Relaxed structures from a DFT study of PCl3 adsorbed on bare anatase TiO2(101)

They can include metastable forms and reference structures, such as a clean host or a free molecule. Learned potentials proposed many of the starting structures, and made any amorphous part.

A slab (Cl3O96PTi48), relaxed in r2SCAN+rVV10 with the first 36 atoms held:
148
Lattice="11.3252 0 0 0 10.2475 0 0 0 34" pbc="T T F"
O 3.773 1.525 5
O 7.548 1.525 5
O 11.323 1.525 5
O 1.885 6.649 5
O 5.661 6.649 5
O 9.436 6.649 5
O 1.886 3.627 5.66
O 5.661 3.627 5.66
O 9.436 3.627 5.66
O 3.773 8.751 5.66
O 7.548 8.751 5.66
O 11.323 8.751 5.66
Ti 3.774 3.12 5.878
Ti 7.549 3.12 5.878
Ti 11.324 3.12 5.878
Ti 1.886 8.243 5.878
Ti 5.661 8.243 5.878
Ti 9.436 8.243 5.878
Ti 3.773 0.345 6.408
Ti 7.548 0.345 6.408
Ti 11.323 0.345 6.408
O 3.773 5.083 6.402
O 7.548 5.083 6.402
O 11.323 5.083 6.402
Ti 1.885 5.469 6.408
Ti 5.66 5.469 6.408
Ti 9.435 5.469 6.408
O 1.886 10.207 6.402
O 5.661 10.207 6.402
O 9.436 10.207 6.402
O 3.773 2.171 7.378
O 7.549 2.171 7.378
O 11.324 2.171 7.378
O 1.886 7.295 7.378
O 5.661 7.295 7.378
O 9.436 7.295 7.378
O 1.886 5.038 8.454
O 5.66 5.039 8.451
O 9.436 5.039 8.451
O 3.774 10.165 8.451
O 7.548 10.164 8.45
O 11.323 10.165 8.451
Ti -0.001 1.67 9.321
Ti 3.773 1.67 9.321
Ti 7.549 1.67 9.321
Ti 1.886 6.787 9.321
Ti 5.661 6.792 9.322
Ti 9.436 6.792 9.322
O 1.886 2.069 9.372
O 5.661 2.07 9.37
O 9.436 2.07 9.371
O 3.773 7.191 9.371
O 7.548 7.192 9.37
O 11.324 7.191 9.371
O 3.773 3.564 9.946
O 7.548 3.564 9.945
O 11.324 3.564 9.946
O 1.886 8.688 9.94
O 5.661 8.688 9.941
O 9.436 8.688 9.941
Ti 1.886 3.949 10.001
Ti 5.661 3.951 9.991
Ti 9.436 3.951 9.991
Ti 0 9.073 9.988
Ti 3.772 9.073 9.988
Ti 7.548 9.074 9.988
O 0 0.608 10.845
O 3.772 0.609 10.845
O 7.549 0.608 10.843
O 1.886 5.73 10.846
O 5.662 5.731 10.845
O 9.435 5.731 10.845
O 1.886 3.522 11.971
O 5.659 3.526 11.962
O 9.438 3.526 11.962
O 7.548 8.649 11.957
O 3.773 8.65 11.956
O 11.324 8.65 11.956
Ti -0.001 0.188 12.809
Ti 3.773 0.188 12.809
Ti 7.548 0.186 12.811
Ti 1.886 5.299 12.816
Ti 5.661 5.308 12.815
Ti 9.436 5.308 12.815
O 1.886 0.573 12.867
O 5.661 0.573 12.86
O 9.436 0.573 12.86
O 3.774 5.693 12.859
O 7.549 5.694 12.861
O 11.323 5.693 12.859
O 3.774 2.063 13.446
O 7.549 2.066 13.432
O 11.323 2.063 13.446
O 1.886 7.19 13.431
O 5.661 7.189 13.434
O 9.436 7.189 13.434
Ti 1.886 2.462 13.513
Ti 5.661 2.467 13.486
Ti 9.436 2.467 13.486
Ti 0.001 7.587 13.475
Ti 3.771 7.587 13.475
Ti 7.549 7.591 13.48
O 3.774 9.341 14.346
O 7.549 9.343 14.348
O 11.323 9.341 14.346
O 1.886 4.227 14.358
O 5.66 4.222 14.354
O 9.437 4.222 14.354
O 5.674 1.972 15.432
O 9.423 1.972 15.432
O 0.001 7.091 15.425
O 3.771 7.091 15.425
O 7.549 7.091 15.43
O 1.886 1.977 15.452
Ti 1.886 3.79 16.402
Ti 5.659 3.801 16.397
Ti 9.438 3.801 16.397
O 3.774 4.191 16.395
O 7.549 4.189 16.396
O 11.323 4.191 16.395
Ti 3.779 8.925 16.374
Ti 7.549 8.917 16.392
Ti 11.318 8.925 16.374
O 1.886 9.319 16.383
O 5.665 9.311 16.378
O 9.432 9.311 16.379
Ti 5.668 1.023 16.93
Ti 9.429 1.023 16.931
Ti 0.002 6.15 16.929
Ti 3.77 6.15 16.928
Ti 7.549 6.144 16.93
Ti 1.886 1.001 16.974
O 3.787 0.518 17.137
O 11.31 0.518 17.137
O 7.548 0.511 17.166
O 1.886 5.648 17.16
O 5.66 5.643 17.156
O 9.437 5.643 17.156
O 1.886 2.639 17.822
O 5.659 2.622 17.807
O 9.438 2.622 17.807
O 7.549 7.746 17.804
O 3.776 7.757 17.795
O 11.321 7.757 17.795
P 1.89 0.321 19.701
Cl 1.893 8.718 20.522
Cl 0.305 1.205 20.613
Cl 3.482 1.205 20.6

A slab (Cl3O96PTi48), relaxed in r2SCAN+rVV10 with the first 36 atoms held:
148
Lattice="11.3252 0 0 0 10.2475 0 0 0 34" pbc="T T F"
O 3.773 1.525 5
O 7.548 1.525 5
O 11.323 1.525 5
O 1.885 6.649 5
O 5.661 6.649 5
O 9.436 6.649 5
O 1.886 3.627 5.66
O 5.661 3.627 5.66
O 9.436 3.627 5.66
O 3.773 8.751 5.66
O 7.548 8.751 5.66
O 11.323 8.751 5.66
Ti 3.774 3.12 5.878
Ti 7.549 3.12 5.878
Ti 11.324 3.12 5.878
Ti 1.886 8.243 5.878
Ti 5.661 8.243 5.878
Ti 9.436 8.243 5.878
Ti 3.773 0.345 6.408
Ti 7.548 0.345 6.408
Ti 11.323 0.345 6.408
O 3.773 5.083 6.402
O 7.548 5.083 6.402
O 11.323 5.083 6.402
Ti 1.885 5.469 6.408
Ti 5.66 5.469 6.408
Ti 9.435 5.469 6.408
O 1.886 10.207 6.402
O 5.661 10.207 6.402
O 9.436 10.207 6.402
O 3.773 2.171 7.378
O 7.549 2.171 7.378
O 11.324 2.171 7.378
O 1.886 7.295 7.378
O 5.661 7.295 7.378
O 9.436 7.295 7.378
O 1.887 5.042 8.449
O 9.433 5.042 8.449
O 5.66 5.037 8.458
O 3.773 10.164 8.459
O 7.548 10.164 8.46
O 11.323 10.165 8.45
Ti 3.769 1.662 9.32
Ti 7.552 1.663 9.32
Ti 11.323 1.672 9.319
Ti 1.886 6.798 9.318
Ti 5.66 6.79 9.298
Ti 9.435 6.798 9.318
O 1.886 2.071 9.371
O 5.66 2.069 9.369
O 9.435 2.071 9.37
O 3.777 7.194 9.374
O 7.544 7.194 9.374
O 11.323 7.199 9.367
O 3.774 3.565 9.944
O 7.546 3.564 9.944
O 11.323 3.566 9.946
O 1.888 8.69 9.948
O 5.66 8.688 9.945
O 9.433 8.69 9.948
Ti 5.66 3.924 10.012
Ti 1.887 3.952 9.991
Ti 9.434 3.952 9.991
Ti 3.777 9.072 10.014
Ti 7.544 9.072 10.013
Ti 11.323 9.076 9.994
O 11.323 0.615 10.839
O 1.884 5.74 10.838
O 5.66 5.731 10.841
O 9.436 5.74 10.838
O 3.784 0.618 10.852
O 7.536 0.618 10.853
O 1.905 3.543 11.955
O 5.66 3.519 11.997
O 9.415 3.543 11.955
O 3.781 8.665 11.976
O 7.54 8.665 11.977
O 11.323 8.668 11.959
Ti 5.66 5.343 12.734
Ti 3.765 0.2 12.817
Ti 7.555 0.2 12.817
Ti 11.322 0.208 12.808
Ti 1.884 5.337 12.802
Ti 9.436 5.338 12.802
O 11.323 5.721 12.85
O 1.889 0.597 12.857
O 5.66 0.603 12.9
O 9.431 0.597 12.857
O 3.777 5.723 12.855
O 7.542 5.722 12.855
O 11.323 2.095 13.396
O 1.884 7.211 13.432
O 9.436 7.211 13.432
O 3.774 2.077 13.495
O 7.545 2.077 13.496
Ti 1.883 2.493 13.487
Ti 9.437 2.493 13.487
O 5.66 7.202 13.467
Ti 3.775 7.599 13.526
Ti 7.545 7.599 13.525
Ti 11.323 7.615 13.491
Ti 5.66 2.441 13.58
O 1.882 4.257 14.335
O 5.659 4.283 14.332
O 9.437 4.257 14.335
O 11.322 9.377 14.342
O 3.774 9.374 14.353
O 7.546 9.373 14.353
O 1.817 2.026 15.423
O 9.504 2.027 15.423
O 11.322 7.137 15.436
O 7.598 7.15 15.465
O 3.722 7.15 15.464
O 5.659 2.114 15.618
Ti 5.66 3.963 16.173
O 3.767 4.27 16.337
O 7.551 4.269 16.337
Ti 1.889 3.865 16.377
Ti 9.431 3.866 16.377
O 11.322 4.25 16.364
Ti 3.717 8.976 16.376
Ti 7.602 8.976 16.375
Ti 11.322 8.955 16.402
O 1.868 9.357 16.369
O 5.659 9.438 16.389
O 9.451 9.357 16.37
Ti 1.861 1.092 16.93
Ti 9.458 1.092 16.93
Ti 11.322 6.186 16.941
O 5.659 5.776 16.993
Ti 3.765 6.208 17.018
Ti 7.554 6.208 17.019
O 3.726 0.606 17.067
O 7.593 0.607 17.066
Ti 5.66 0.894 17.149
O 11.322 0.551 17.187
O 1.871 5.69 17.168
O 9.448 5.69 17.167
O 1.902 2.694 17.791
O 9.418 2.694 17.791
O 11.323 7.797 17.809
O 3.759 7.851 17.812
O 7.558 7.852 17.812
O 5.659 3.016 18.01
Cl 5.66 0.353 19.364
P 5.66 3.524 19.485
Cl 4.041 4.961 19.483
Cl 7.279 4.962 19.48

A slab (Cl3O96PTi48), relaxed in r2SCAN+rVV10 with the first 36 atoms held:
148
Lattice="11.3252 0 0 0 10.2475 0 0 0 34" pbc="T T F"
O 3.773 1.525 5
O 7.548 1.525 5
O 11.323 1.525 5
O 1.885 6.649 5
O 5.661 6.649 5
O 9.436 6.649 5
O 1.886 3.627 5.66
O 5.661 3.627 5.66
O 9.436 3.627 5.66
O 3.773 8.751 5.66
O 7.548 8.751 5.66
O 11.323 8.751 5.66
Ti 3.774 3.12 5.878
Ti 7.549 3.12 5.878
Ti 11.324 3.12 5.878
Ti 1.886 8.243 5.878
Ti 5.661 8.243 5.878
Ti 9.436 8.243 5.878
Ti 3.773 0.345 6.408
Ti 7.548 0.345 6.408
Ti 11.323 0.345 6.408
O 3.773 5.083 6.402
O 7.548 5.083 6.402
O 11.323 5.083 6.402
Ti 1.885 5.469 6.408
Ti 5.66 5.469 6.408
Ti 9.435 5.469 6.408
O 1.886 10.207 6.402
O 5.661 10.207 6.402
O 9.436 10.207 6.402
O 3.773 2.171 7.378
O 7.549 2.171 7.378
O 11.324 2.171 7.378
O 1.886 7.295 7.378
O 5.661 7.295 7.378
O 9.436 7.295 7.378
O 5.659 5.042 8.449
O 9.438 5.043 8.449
O 1.886 5.037 8.458
O 3.774 10.164 8.46
O 7.548 10.165 8.45
O 11.323 10.164 8.46
Ti 3.777 1.663 9.32
Ti 7.549 1.672 9.32
Ti 11.32 1.662 9.32
Ti 1.886 6.79 9.299
Ti 5.661 6.799 9.319
Ti 9.436 6.799 9.319
O 1.886 2.069 9.37
O 5.66 2.071 9.37
O 9.437 2.071 9.371
O 0.003 7.195 9.375
O 3.77 7.195 9.375
O 7.549 7.199 9.367
O 0 3.565 9.944
O 3.772 3.565 9.944
O 7.549 3.566 9.947
O 1.886 8.688 9.946
O 5.659 8.691 9.948
O 9.439 8.691 9.948
Ti 1.886 3.924 10.012
Ti 5.659 3.952 9.992
Ti 9.438 3.953 9.992
Ti 0.003 9.073 10.014
Ti 3.769 9.073 10.014
Ti 7.549 9.077 9.994
O 7.548 0.615 10.839
O 1.886 5.731 10.841
O 5.662 5.74 10.838
O 9.435 5.74 10.838
O 0.01 0.618 10.853
O 3.762 0.618 10.853
O 1.886 3.519 11.997
O 5.642 3.543 11.956
O 9.456 3.543 11.956
O 0.007 8.665 11.977
O 3.766 8.665 11.977
O 7.549 8.668 11.96
Ti 1.886 5.343 12.735
Ti 3.781 0.2 12.818
Ti 7.549 0.208 12.809
Ti 11.316 0.2 12.818
Ti 5.662 5.337 12.803
Ti 9.435 5.337 12.803
O 1.886 0.603 12.9
O 5.657 0.597 12.857
O 9.44 0.597 12.857
O 0.004 5.723 12.856
O 3.769 5.723 12.856
O 7.549 5.721 12.851
O 7.549 2.095 13.398
O 5.662 7.211 13.432
O 9.436 7.211 13.432
O 0.001 2.077 13.497
O 3.772 2.077 13.496
Ti 5.663 2.493 13.488
Ti 9.434 2.493 13.488
O 1.886 7.202 13.466
Ti 0.001 7.599 13.526
Ti 3.771 7.599 13.526
Ti 7.549 7.615 13.491
Ti 1.886 2.442 13.579
O 1.886 4.282 14.332
O 5.664 4.257 14.336
O 9.434 4.257 14.336
O 7.549 9.377 14.343
O 0 9.374 14.354
O 3.772 9.374 14.354
O 5.729 2.026 15.424
O 9.368 2.026 15.424
O 7.549 7.137 15.437
O 3.824 7.151 15.465
O 11.274 7.15 15.465
O 1.886 2.112 15.62
Ti 1.886 3.962 16.175
O 3.778 4.269 16.338
O 11.32 4.269 16.338
Ti 5.658 3.865 16.378
Ti 9.44 3.864 16.378
O 7.549 4.25 16.365
Ti 3.828 8.976 16.377
Ti 7.548 8.955 16.403
Ti 11.269 8.976 16.377
O 1.886 9.438 16.389
O 5.677 9.357 16.371
O 9.42 9.356 16.371
Ti 5.685 1.092 16.932
Ti 9.413 1.091 16.931
Ti 7.549 6.186 16.942
O 1.886 5.775 16.995
Ti 3.781 6.208 17.019
Ti 11.318 6.208 17.019
O 3.819 0.605 17.069
O 11.278 0.606 17.068
Ti 1.886 0.895 17.15
O 7.549 0.55 17.188
O 5.675 5.69 17.168
O 9.423 5.69 17.169
O 5.644 2.694 17.793
O 9.454 2.693 17.792
O 7.549 7.797 17.811
O 3.784 7.851 17.813
O 11.313 7.851 17.813
O 1.889 3.015 18.01
Cl 1.884 0.355 19.366
P 1.889 3.521 19.486
Cl 0.268 4.955 19.486
Cl 3.506 4.96 19.485
